Relaxed crystal structures

Sr3GeBr2 (Immm), relaxed in r2SCAN:
{"group": "Immm", "cell": {"a": 4.632, "b": 6.294, "c": 14.045}, "sites": [["Sr", "2a", 0, 0, 0], ["Sr", "4i", 0, 0, 0.3568], ["Ge", "2d", 0.5, 0, 0.5], ["Br", "4j", 0.5, 0, 0.1774]]}

Sr3GeBr2 (C2/m), relaxed in r2SCAN:
{"group": "C2/m", "cell": {"a": 8.023, "b": 13.874, "c": 7.904, "beta": 109.53}, "sites": [["Ge", "4g", 0, 0.1677, 0], ["Br", "2b", 0, 0.5, 0], ["Br", "2c", 0, 0, 0.5], ["Br", "4h", 0, 0.653, 0.5], ["Sr", "4i", 0.2143, 0, 0.2178], ["Sr", "8j", 0.2534, 0.3201, 0.2211]]}
